Relaxed point defects in Al7C3N3 (P63mc)

Each is one defect in a periodic cell, named by the atoms that it adds and removes. Nearby atoms may have rearranged, and its site needn't be the most stable one. Unless it was free, the lattice is the bulk crystal's, which may come from another functional.

One interstitial He atom (Al98C42HeN42), relaxed in r2SCAN with the lattice free:
183
Lattice="6.4688 5.6021 0 1.6172 -8.4032 0 0 0 -31.8779" pbc="T T T"
Al 1.619 -8.395 -31.801
Al 3.236 -5.593 -31.801
Al 1.619 -2.792 -31.801
Al 4.853 -2.793 -31.802
Al 3.236 0.008 -31.801
Al 6.47 0.008 -31.801
Al 4.853 2.81 -31.801
C 1.618 -8.395 -29.89
C 3.236 -5.593 -29.89
C 1.618 -2.792 -29.891
C 4.853 -2.793 -29.893
C 3.236 0.008 -29.89
C 6.471 0.008 -29.891
C 4.853 2.809 -29.891
Al 1.62 -6.528 -29.493
Al 3.236 -3.726 -29.493
Al 6.47 -3.726 -29.493
Al 1.619 -0.924 -29.493
Al 4.853 -0.926 -29.493
Al 3.235 1.875 -29.493
Al 6.47 1.876 -29.495
Al 1.617 -8.395 -27.656
Al 3.236 -5.592 -27.656
Al 1.618 -2.793 -27.663
Al 4.853 -2.793 -27.662
Al 3.237 0.007 -27.656
Al 6.47 0.01 -27.663
Al 4.854 2.809 -27.663
C 1.618 -6.527 -27.317
C 3.235 -3.724 -27.32
C 6.468 -3.728 -27.32
C 1.618 -0.926 -27.317
C 4.856 -0.926 -27.32
C 3.237 1.876 -27.317
C 6.47 1.876 -27.315
Al 1.605 -6.518 -25.378
Al 3.236 -3.722 -25.377
Al 6.466 -3.728 -25.377
Al 1.617 -0.942 -25.378
Al 4.857 -0.928 -25.377
Al 3.251 1.883 -25.378
Al 6.47 1.876 -25.371
N 3.237 -5.564 -24.695
N 1.617 -2.795 -24.692
N 4.853 -2.793 -24.694
N 8.061 -2.806 -24.695
N 3.261 -0.007 -24.695
N 6.469 0.011 -24.692
N 4.856 2.809 -24.692
He 1.619 0.942 -23.548
Al 1.613 -2.787 -22.855
Al 4.853 -2.793 -22.859
Al 6.477 0.01 -22.855
Al 4.851 2.802 -22.855
Al 3.237 -5.547 -22.846
Al 8.047 -2.815 -22.846
Al 3.276 -0.016 -22.846
N 1.606 -6.518 -22.192
N 3.236 -3.71 -22.19
N 6.456 -3.734 -22.19
N 1.617 -0.941 -22.192
N 4.867 -0.933 -22.19
N 3.25 1.882 -22.192
N 6.47 1.876 -22.196
Al 1.615 -6.524 -20.361
Al 3.235 -3.722 -20.354
Al 6.467 -3.729 -20.354
Al 1.618 -0.929 -20.361
Al 4.857 -0.927 -20.354
Al 3.24 1.877 -20.361
Al 6.47 1.876 -20.36
C 1.617 -8.395 -19.405
C 3.236 -5.592 -19.405
C 1.618 -2.794 -19.399
C 4.853 -2.793 -19.4
C 3.237 0.008 -19.405
C 6.469 0.01 -19.399
C 4.855 2.81 -19.399
Al 1.618 -4.66 -18.386
Al 4.852 -4.661 -18.385
Al 3.235 -1.857 -18.385
Al 6.472 -1.859 -18.385
Al 1.619 0.942 -18.391
Al 4.853 0.943 -18.386
Al 6.471 3.742 -18.386
N 1.619 -4.66 -16.58
N 4.853 -4.66 -16.58
N 3.236 -1.858 -16.58
N 6.471 -1.859 -16.58
N 1.619 0.942 -16.584
N 4.853 0.942 -16.58
N 6.471 3.743 -16.58
Al 1.619 -8.395 -15.855
Al 3.235 -5.594 -15.855
Al 1.619 -2.793 -15.854
Al 4.853 -2.793 -15.854
Al 3.236 0.009 -15.855
Al 6.47 0.008 -15.854
Al 4.853 2.81 -15.854
C 1.619 -8.395 -13.944
C 3.236 -5.594 -13.944
C 1.619 -2.793 -13.943
C 4.853 -2.793 -13.943
C 3.236 0.009 -13.944
C 6.47 0.009 -13.943
C 4.853 2.81 -13.943
Al 1.619 -4.66 -13.545
Al 4.853 -4.66 -13.546
Al 3.236 -1.859 -13.546
Al 6.47 -1.859 -13.546
Al 1.619 0.942 -13.545
Al 4.853 0.942 -13.545
Al 6.47 3.743 -13.545
Al 1.619 -8.395 -11.712
Al 3.236 -5.594 -11.712
Al 1.619 -2.793 -11.712
Al 4.853 -2.793 -11.712
Al 3.236 0.009 -11.712
Al 6.47 0.009 -11.712
Al 4.853 2.81 -11.712
C 1.619 -4.66 -11.371
C 4.853 -4.66 -11.371
C 3.236 -1.859 -11.371
C 6.47 -1.859 -11.371
C 1.619 0.942 -11.371
C 4.853 0.942 -11.371
C 6.47 3.743 -11.371
Al 1.619 -4.66 -9.428
Al 4.853 -4.66 -9.428
Al 3.236 -1.859 -9.428
Al 6.47 -1.859 -9.428
Al 1.619 0.942 -9.428
Al 4.853 0.942 -9.428
Al 6.47 3.743 -9.428
N 1.619 -8.395 -8.752
N 3.236 -5.594 -8.752
N 1.619 -2.793 -8.752
N 4.853 -2.793 -8.752
N 3.236 0.009 -8.752
N 6.47 0.009 -8.752
N 4.853 2.81 -8.752
Al 1.619 -8.395 -6.918
Al 3.236 -5.594 -6.918
Al 1.619 -2.793 -6.918
Al 4.853 -2.793 -6.918
Al 3.236 0.009 -6.918
Al 6.47 0.009 -6.918
Al 4.853 2.81 -6.918
N 1.619 -4.66 -6.262
N 4.853 -4.66 -6.262
N 3.236 -1.859 -6.262
N 6.47 -1.859 -6.262
N 1.619 0.942 -6.262
N 4.853 0.942 -6.262
N 6.47 3.743 -6.262
Al 1.618 -4.66 -4.427
Al 4.853 -4.66 -4.427
Al 3.236 -1.859 -4.427
Al 6.47 -1.859 -4.427
Al 1.619 0.942 -4.427
Al 4.853 0.942 -4.427
Al 6.47 3.743 -4.427
C 1.619 -8.395 -3.471
C 3.236 -5.594 -3.471
C 1.619 -2.793 -3.471
C 4.853 -2.793 -3.471
C 3.236 0.009 -3.471
C 6.47 0.009 -3.471
C 4.853 2.81 -3.471
Al 1.619 -6.527 -2.456
Al 3.236 -3.726 -2.456
Al 6.47 -3.726 -2.456
Al 1.619 -0.925 -2.456
Al 4.853 -0.925 -2.456
Al 3.236 1.876 -2.456
Al 6.47 1.876 -2.456
N 3.235 -3.726 -0.65
N 6.47 -3.726 -0.65
N 4.853 -0.925 -0.65
N 1.619 -6.528 -0.65
N 1.619 -0.925 -0.65
N 3.236 1.876 -0.65
N 6.47 1.876 -0.65

One interstitial B atom (Al98BC42N42, net moment 1.9 μB), relaxed in r2SCAN with the lattice free:
183
Lattice="6.4591 5.5937 0 1.6148 -8.3906 0 0 0 -31.8567" pbc="T T T"
Al 1.63 -2.827 -31.812
Al 4.846 -2.797 -31.802
Al 6.428 0.004 -31.812
Al 4.865 2.824 -31.812
B 1.616 0.932 -30.195
C 3.224 -5.815 -29.908
C 1.67 -2.903 -29.86
C 6.342 0.006 -29.86
C 0.197 0.105 -29.908
C 3.042 0.117 -29.908
C 4.911 2.897 -29.86
C 4.846 -2.797 -29.848
Al 3.272 -3.865 -29.47
Al 6.558 -3.626 -29.47
Al 4.707 -0.899 -29.47
Al 6.46 1.865 -29.456
Al 1.466 -6.449 -29.332
Al 1.625 -1.101 -29.332
Al 3.373 1.956 -29.332
Al 4.846 -2.797 -27.657
Al 3.23 -5.624 -27.454
Al 1.644 -2.877 -27.55
Al 0.028 0.015 -27.454
Al 3.205 0.016 -27.454
Al 6.377 0.017 -27.55
Al 4.902 2.861 -27.55
C 1.576 -6.503 -27.262
C 3.268 -3.768 -27.272
C 6.476 -3.677 -27.272
C 1.616 -0.978 -27.262
C 4.793 -0.945 -27.272
C 3.27 1.888 -27.262
C 6.46 1.865 -27.241
Al 1.592 -6.511 -25.282
Al 3.252 -3.728 -25.306
Al 6.449 -3.711 -25.306
Al 1.615 -0.961 -25.282
Al 4.836 -0.951 -25.306
Al 3.256 1.878 -25.282
Al 6.46 1.865 -25.292
N 3.232 -5.599 -24.678
N 1.627 -2.808 -24.66
N 4.846 -2.797 -24.655
N 0.005 0.004 -24.678
N 3.226 0.002 -24.678
N 6.445 -0.004 -24.66
N 4.85 2.812 -24.66
Al 3.231 -5.595 -22.811
Al 1.621 -2.803 -22.801
Al 4.846 -2.797 -22.798
Al 0.002 0.001 -22.811
Al 3.23 0 -22.811
Al 6.453 -0.001 -22.801
Al 4.849 2.804 -22.801
N 1.616 -6.525 -22.204
N 3.233 -3.734 -22.196
N 6.464 -3.724 -22.196
N 1.616 -0.933 -22.204
N 4.84 -0.931 -22.196
N 3.232 1.865 -22.204
N 6.46 1.865 -22.197
Al 1.617 -6.526 -20.342
Al 3.232 -3.731 -20.337
Al 6.462 -3.727 -20.337
Al 1.616 -0.931 -20.342
Al 4.843 -0.932 -20.337
Al 3.23 1.865 -20.342
Al 6.46 1.865 -20.338
C 3.231 -5.595 -19.419
C 1.617 -2.796 -19.419
C 4.846 -2.797 -19.418
C 0.003 0.001 -19.419
C 3.23 0.001 -19.419
C 6.46 0 -19.419
C 4.845 2.797 -19.419
Al 1.616 -4.662 -18.395
Al 4.846 -4.662 -18.395
Al 3.23 -1.865 -18.395
Al 6.461 -1.864 -18.395
Al 1.616 0.932 -18.395
Al 4.845 0.933 -18.395
Al 6.461 3.729 -18.395
N 1.616 -4.661 -16.589
N 4.846 -4.661 -16.589
N 3.231 -1.864 -16.589
N 6.461 -1.864 -16.589
N 1.616 0.932 -16.589
N 4.846 0.932 -16.589
N 6.461 3.729 -16.589
Al 3.231 -5.594 -15.863
Al 1.616 -2.797 -15.863
Al 4.846 -2.797 -15.864
Al 0.002 0 -15.863
Al 3.231 0 -15.863
Al 6.46 0 -15.863
Al 4.846 2.797 -15.863
C 3.231 -5.594 -13.952
C 1.616 -2.797 -13.952
C 4.846 -2.797 -13.952
C 0.001 0 -13.952
C 3.231 0 -13.952
C 6.46 0 -13.952
C 4.846 2.797 -13.952
Al 1.616 -4.661 -13.552
Al 4.846 -4.661 -13.552
Al 3.231 -1.864 -13.552
Al 6.46 -1.864 -13.552
Al 1.616 0.932 -13.552
Al 4.846 0.932 -13.552
Al 6.46 3.729 -13.552
Al 3.231 -5.594 -11.717
Al 1.616 -2.797 -11.716
Al 4.846 -2.797 -11.716
Al 0.001 0 -11.717
Al 3.231 0 -11.717
Al 6.46 0 -11.716
Al 4.846 2.797 -11.716
C 1.616 -4.661 -11.375
C 4.846 -4.661 -11.375
C 3.231 -1.864 -11.375
C 6.461 -1.864 -11.375
C 1.616 0.932 -11.375
C 4.846 0.932 -11.375
C 6.46 3.729 -11.375
Al 1.616 -4.661 -9.431
Al 4.846 -4.661 -9.431
Al 3.231 -1.864 -9.431
Al 6.461 -1.864 -9.431
Al 1.616 0.932 -9.431
Al 4.845 0.932 -9.431
Al 6.46 3.73 -9.431
N 3.231 -5.594 -8.755
N 1.616 -2.797 -8.756
N 4.846 -2.797 -8.757
N 0.001 0.001 -8.755
N 3.231 0 -8.755
N 6.46 0 -8.756
N 4.845 2.797 -8.756
Al 3.231 -5.594 -6.919
Al 1.616 -2.797 -6.92
Al 4.846 -2.797 -6.922
Al 0.002 0 -6.919
Al 3.231 0 -6.919
Al 6.46 0 -6.92
Al 4.846 2.797 -6.92
N 1.616 -4.662 -6.266
N 4.846 -4.66 -6.264
N 3.232 -1.865 -6.264
N 6.459 -1.865 -6.264
N 1.616 0.932 -6.262
N 4.845 0.933 -6.266
N 6.461 3.729 -6.266
Al 1.617 -4.654 -4.431
Al 4.846 -4.654 -4.428
Al 3.237 -1.868 -4.428
Al 6.454 -1.867 -4.428
Al 1.616 0.932 -4.426
Al 4.851 0.928 -4.431
Al 6.454 3.726 -4.431
C 3.232 -5.592 -3.46
C 1.617 -2.805 -3.464
C 4.846 -2.797 -3.45
C 0 0 -3.46
C 3.232 -0.001 -3.46
C 6.453 0.003 -3.464
C 4.852 2.802 -3.464
Al 1.598 -6.515 -2.505
Al 3.234 -3.733 -2.473
Al 6.462 -3.725 -2.473
Al 1.616 -0.953 -2.505
Al 4.841 -0.933 -2.473
Al 3.249 1.875 -2.505
Al 6.46 1.865 -2.474
N 1.575 -6.504 -0.68
N 1.618 -0.978 -0.68
N 3.27 1.889 -0.68
N 3.243 -3.758 -0.633
N 6.48 -3.704 -0.633
N 4.814 -0.928 -0.633
N 6.46 1.865 -0.636
Al 3.23 -5.659 -0.035
Al 0.059 0.033 -0.035
Al 3.174 0.034 -0.035

One interstitial O atom (Al98C42N42O), relaxed in r2SCAN with the lattice free:
183
Lattice="6.4717 5.6046 0 1.6179 -8.407 0 0 0 -31.8728" pbc="T T T"
Al 3.237 -5.605 -31.788
Al 1.62 -2.802 -31.789
Al 4.855 -2.802 -31.789
Al 0.002 0.001 -31.788
Al 3.236 0 -31.788
Al 6.473 0 -31.789
Al 4.855 2.803 -31.789
C 3.237 -5.606 -29.877
C 1.62 -2.803 -29.878
C 4.855 -2.802 -29.878
C 0.003 0.001 -29.877
C 3.236 0.001 -29.877
C 6.472 0 -29.878
C 4.855 2.804 -29.878
Al 1.618 -6.538 -29.451
Al 3.237 -3.739 -29.454
Al 6.475 -3.735 -29.454
Al 1.619 -0.935 -29.451
Al 4.853 -0.933 -29.454
Al 3.238 1.869 -29.451
Al 6.473 1.868 -29.451
Al 3.238 -5.607 -27.604
Al 1.622 -2.804 -27.607
Al 4.855 -2.802 -27.619
Al 0.003 0.002 -27.604
Al 3.235 0.001 -27.604
Al 6.47 -0.001 -27.607
Al 4.855 2.806 -27.607
C 1.618 -6.537 -27.295
C 3.241 -3.738 -27.302
C 6.473 -3.732 -27.302
C 1.618 -0.936 -27.295
C 4.852 -0.936 -27.302
C 3.24 1.869 -27.295
C 6.473 1.868 -27.312
Al 1.612 -6.533 -25.32
Al 3.243 -3.741 -25.332
Al 6.475 -3.729 -25.332
Al 1.618 -0.943 -25.32
Al 4.848 -0.936 -25.332
Al 3.246 1.872 -25.32
Al 6.473 1.868 -25.345
N 1.618 -8.404 -24.701
N 3.24 -5.604 -24.701
N 1.624 -2.829 -24.714
N 4.855 -2.802 -24.681
N 3.236 -0.002 -24.701
N 6.448 0.009 -24.714
N 4.876 2.82 -24.714
Al 1.624 -2.838 -22.852
Al 6.44 0.014 -22.852
Al 4.884 2.825 -22.852
Al 1.625 -8.397 -22.841
Al 3.243 -5.614 -22.841
Al 4.855 -2.802 -22.815
Al 3.226 0 -22.841
N 1.54 -6.49 -22.278
N 1.617 -1.027 -22.278
N 3.319 1.913 -22.278
N 3.244 -3.753 -22.191
N 6.484 -3.722 -22.191
N 4.837 -0.931 -22.191
N 6.473 1.868 -22.211
O 1.619 0.934 -20.678
Al 1.717 -6.584 -20.407
Al 1.61 -0.826 -20.407
Al 3.149 1.806 -20.407
Al 6.473 1.868 -20.357
Al 3.226 -3.733 -20.328
Al 6.476 -3.748 -20.328
Al 4.864 -0.926 -20.328
C 1.602 -2.778 -19.404
C 4.855 -2.802 -19.406
C 6.503 0.003 -19.404
C 4.843 2.775 -19.404
C 3.239 -5.466 -19.238
C 7.97 -2.87 -19.238
C 3.356 -0.071 -19.238
Al 1.621 -4.658 -18.388
Al 4.857 -4.667 -18.389
Al 3.24 -1.871 -18.389
Al 6.469 -1.869 -18.389
Al 1.619 0.934 -18.444
Al 4.865 0.926 -18.388
Al 6.461 3.732 -18.388
N 1.602 -4.668 -16.554
N 4.881 -4.664 -16.556
N 3.23 -1.894 -16.556
N 6.454 -1.849 -16.556
N 1.619 0.934 -16.595
N 4.866 0.948 -16.554
N 6.479 3.72 -16.554
Al 1.62 -8.404 -15.91
Al 3.239 -5.606 -15.91
Al 1.616 -2.81 -15.879
Al 4.855 -2.802 -15.882
Al 3.235 -0.001 -15.91
Al 6.468 0.007 -15.879
Al 4.864 2.803 -15.879
C 3.238 -5.605 -13.96
C 0.002 0.001 -13.96
C 3.236 0 -13.96
C 1.619 -2.803 -13.936
C 4.855 -2.802 -13.94
C 6.472 0.001 -13.936
C 4.856 2.803 -13.936
Al 1.622 -4.673 -13.576
Al 4.854 -4.672 -13.578
Al 3.237 -1.866 -13.578
Al 6.475 -1.869 -13.578
Al 1.619 0.934 -13.585
Al 4.852 0.934 -13.576
Al 6.474 3.74 -13.576
Al 3.238 -5.605 -11.743
Al 1.62 -2.803 -11.748
Al 4.855 -2.802 -11.747
Al 0.002 0.001 -11.743
Al 3.236 0 -11.743
Al 6.472 0 -11.748
Al 4.856 2.803 -11.748
C 1.62 -4.672 -11.372
C 4.855 -4.671 -11.373
C 3.237 -1.867 -11.373
C 6.474 -1.868 -11.373
C 1.619 0.934 -11.376
C 4.854 0.934 -11.372
C 6.474 3.738 -11.372
Al 1.619 -4.671 -9.43
Al 4.855 -4.67 -9.43
Al 3.237 -1.868 -9.43
Al 6.473 -1.868 -9.43
Al 1.619 0.934 -9.43
Al 4.855 0.934 -9.43
Al 6.473 3.737 -9.43
N 3.237 -5.605 -8.751
N 1.619 -2.802 -8.751
N 4.855 -2.802 -8.751
N 0.002 0.001 -8.751
N 3.237 0 -8.751
N 6.473 0 -8.751
N 4.855 2.803 -8.751
Al 3.237 -5.605 -6.918
Al 1.619 -2.802 -6.918
Al 4.855 -2.802 -6.918
Al 0.002 0 -6.918
Al 3.237 0 -6.918
Al 6.473 0 -6.918
Al 4.855 2.803 -6.918
N 1.619 -4.67 -6.258
N 4.855 -4.67 -6.258
N 3.237 -1.868 -6.258
N 6.473 -1.868 -6.258
N 1.619 0.934 -6.258
N 4.855 0.934 -6.258
N 6.473 3.737 -6.258
Al 1.619 -4.67 -4.425
Al 4.855 -4.67 -4.425
Al 3.237 -1.868 -4.425
Al 6.473 -1.868 -4.425
Al 1.619 0.934 -4.425
Al 4.855 0.934 -4.425
Al 6.473 3.737 -4.425
C 3.237 -5.604 -3.468
C 1.619 -2.802 -3.468
C 4.855 -2.802 -3.468
C 0.001 0 -3.468
C 3.237 0 -3.468
C 6.473 0 -3.468
C 4.855 2.803 -3.468
Al 1.619 -6.539 -2.45
Al 3.237 -3.736 -2.45
Al 6.473 -3.736 -2.45
Al 1.619 -0.934 -2.45
Al 4.855 -0.934 -2.45
Al 3.237 1.868 -2.45
Al 6.473 1.868 -2.45
N 1.619 -6.539 -0.646
N 3.238 -3.737 -0.645
N 6.473 -3.736 -0.645
N 1.619 -0.934 -0.646
N 4.855 -0.934 -0.645
N 3.237 1.868 -0.646
N 6.473 1.868 -0.646

One interstitial Cu atom (Al98C42CuN42), relaxed in r2SCAN with the lattice free:
183
Lattice="6.4777 5.6099 0 1.6194 -8.4148 0 0 0 -31.8833" pbc="T T T"
Al 3.243 -5.554 -31.867
Al 8.049 -2.83 -31.867
Al 3.287 -0.03 -31.867
Al 1.613 -2.808 -31.821
Al 4.86 -2.805 -31.807
Al 6.481 0.008 -31.821
Al 4.866 2.8 -31.821
Cu 1.621 0.935 -30.421
C 3.247 -5.608 -29.874
C 1.63 -2.866 -29.902
C 4.86 -2.805 -29.884
C 8.094 -2.8 -29.874
C 3.238 -0.006 -29.874
C 6.421 0.022 -29.902
C 4.908 2.844 -29.902
Al 3.252 -3.749 -29.482
Al 6.482 -3.725 -29.482
Al 4.846 -0.94 -29.482
Al 6.479 1.87 -29.474
Al 1.502 -6.469 -29.383
Al 1.615 -1.076 -29.383
Al 3.365 1.935 -29.383
Al 1.624 -8.408 -27.606
Al 3.245 -5.616 -27.606
Al 1.632 -2.851 -27.565
Al 4.86 -2.805 -27.641
Al 3.233 -0.001 -27.606
Al 6.434 0.013 -27.565
Al 4.894 2.838 -27.565
C 1.604 -6.53 -27.296
C 3.258 -3.754 -27.29
C 6.483 -3.717 -27.29
C 1.617 -0.957 -27.296
C 4.838 -0.943 -27.29
C 3.261 1.878 -27.296
C 6.479 1.87 -27.267
Al 1.617 -6.54 -25.34
Al 3.254 -3.745 -25.342
Al 6.477 -3.725 -25.342
Al 1.619 -0.94 -25.34
Al 4.848 -0.944 -25.342
Al 3.246 1.871 -25.34
Al 6.479 1.87 -25.323
N 3.242 -5.615 -24.684
N 1.627 -2.807 -24.68
N 4.86 -2.805 -24.674
N 0.005 0.004 -24.684
N 3.235 0.001 -24.684
N 6.474 -0.004 -24.68
N 4.859 2.812 -24.68
Al 3.24 -5.611 -22.839
Al 1.624 -2.806 -22.836
Al 4.86 -2.805 -22.833
Al 0.003 0.001 -22.839
Al 3.239 0.001 -22.839
Al 6.477 -0.002 -22.836
Al 4.859 2.808 -22.836
N 1.621 -6.545 -22.201
N 3.241 -3.742 -22.199
N 6.481 -3.738 -22.199
N 1.621 -0.935 -22.201
N 4.857 -0.934 -22.199
N 3.24 1.87 -22.201
N 6.479 1.87 -22.202
Al 1.621 -6.545 -20.357
Al 3.24 -3.741 -20.356
Al 6.48 -3.739 -20.356
Al 1.621 -0.935 -20.357
Al 4.859 -0.934 -20.356
Al 3.24 1.87 -20.357
Al 6.479 1.87 -20.358
C 3.24 -5.61 -19.414
C 1.621 -2.805 -19.415
C 4.86 -2.805 -19.415
C 0.002 0 -19.414
C 3.24 0 -19.414
C 6.479 0 -19.415
C 4.86 2.805 -19.415
Al 1.62 -4.675 -18.397
Al 4.86 -4.675 -18.397
Al 3.24 -1.87 -18.397
Al 6.479 -1.87 -18.397
Al 1.621 0.935 -18.397
Al 4.86 0.936 -18.397
Al 6.479 3.74 -18.397
N 1.621 -4.675 -16.591
N 4.86 -4.675 -16.591
N 3.24 -1.87 -16.591
N 6.479 -1.87 -16.591
N 1.621 0.935 -16.591
N 4.86 0.935 -16.591
N 6.479 3.74 -16.591
Al 3.24 -5.61 -15.866
Al 1.621 -2.805 -15.866
Al 4.86 -2.805 -15.866
Al 0.001 0 -15.866
Al 3.24 0 -15.866
Al 6.479 0 -15.866
Al 4.86 2.805 -15.866
C 3.24 -5.61 -13.955
C 1.621 -2.805 -13.955
C 4.86 -2.805 -13.955
C 0.001 0 -13.955
C 3.24 0 -13.955
C 6.479 0 -13.955
C 4.86 2.805 -13.955
Al 1.621 -4.675 -13.558
Al 4.86 -4.675 -13.558
Al 3.24 -1.87 -13.558
Al 6.479 -1.87 -13.558
Al 1.621 0.935 -13.558
Al 4.86 0.935 -13.558
Al 6.479 3.74 -13.558
Al 3.24 -5.61 -11.725
Al 1.621 -2.805 -11.725
Al 4.86 -2.805 -11.725
Al 0.001 0 -11.725
Al 3.24 0 -11.725
Al 6.479 0 -11.725
Al 4.86 2.805 -11.725
C 1.621 -4.675 -11.384
C 4.86 -4.675 -11.385
C 3.24 -1.87 -11.385
C 6.479 -1.87 -11.385
C 1.621 0.935 -11.385
C 4.86 0.935 -11.384
C 6.479 3.74 -11.384
Al 1.621 -4.675 -9.441
Al 4.86 -4.675 -9.442
Al 3.24 -1.87 -9.442
Al 6.479 -1.87 -9.442
Al 1.621 0.935 -9.442
Al 4.86 0.935 -9.441
Al 6.479 3.74 -9.441
N 3.24 -5.61 -8.767
N 1.621 -2.805 -8.767
N 4.86 -2.805 -8.767
N 0.002 0 -8.767
N 3.24 0 -8.767
N 6.479 0 -8.767
N 4.86 2.805 -8.767
Al 3.24 -5.61 -6.932
Al 1.621 -2.805 -6.932
Al 4.86 -2.805 -6.933
Al 0.002 0 -6.932
Al 3.24 0.001 -6.932
Al 6.479 0 -6.932
Al 4.86 2.805 -6.932
N 1.621 -4.675 -6.278
N 4.859 -4.674 -6.278
N 3.241 -1.87 -6.278
N 6.479 -1.87 -6.278
N 1.621 0.935 -6.275
N 4.859 0.936 -6.278
N 6.48 3.74 -6.278
Al 1.62 -4.672 -4.443
Al 4.859 -4.674 -4.443
Al 3.241 -1.869 -4.443
Al 6.479 -1.871 -4.443
Al 1.621 0.935 -4.439
Al 4.862 0.935 -4.443
Al 6.477 3.738 -4.443
C 3.241 -5.607 -3.481
C 1.621 -2.809 -3.488
C 4.86 -2.805 -3.482
C 3.242 -0.001 -3.481
C 6.476 0.002 -3.488
C 4.863 2.807 -3.488
C 6.477 5.609 -3.481
Al 1.614 -6.539 -2.49
Al 3.239 -3.733 -2.484
Al 6.473 -3.744 -2.484
Al 1.619 -0.943 -2.49
Al 4.866 -0.938 -2.484
Al 3.248 1.873 -2.49
Al 6.479 1.87 -2.476
N 1.597 -6.527 -0.679
N 3.244 -3.726 -0.666
N 6.465 -3.743 -0.666
N 1.617 -0.964 -0.679
N 4.87 -0.946 -0.666
N 3.267 1.882 -0.679
N 6.479 1.87 -0.66
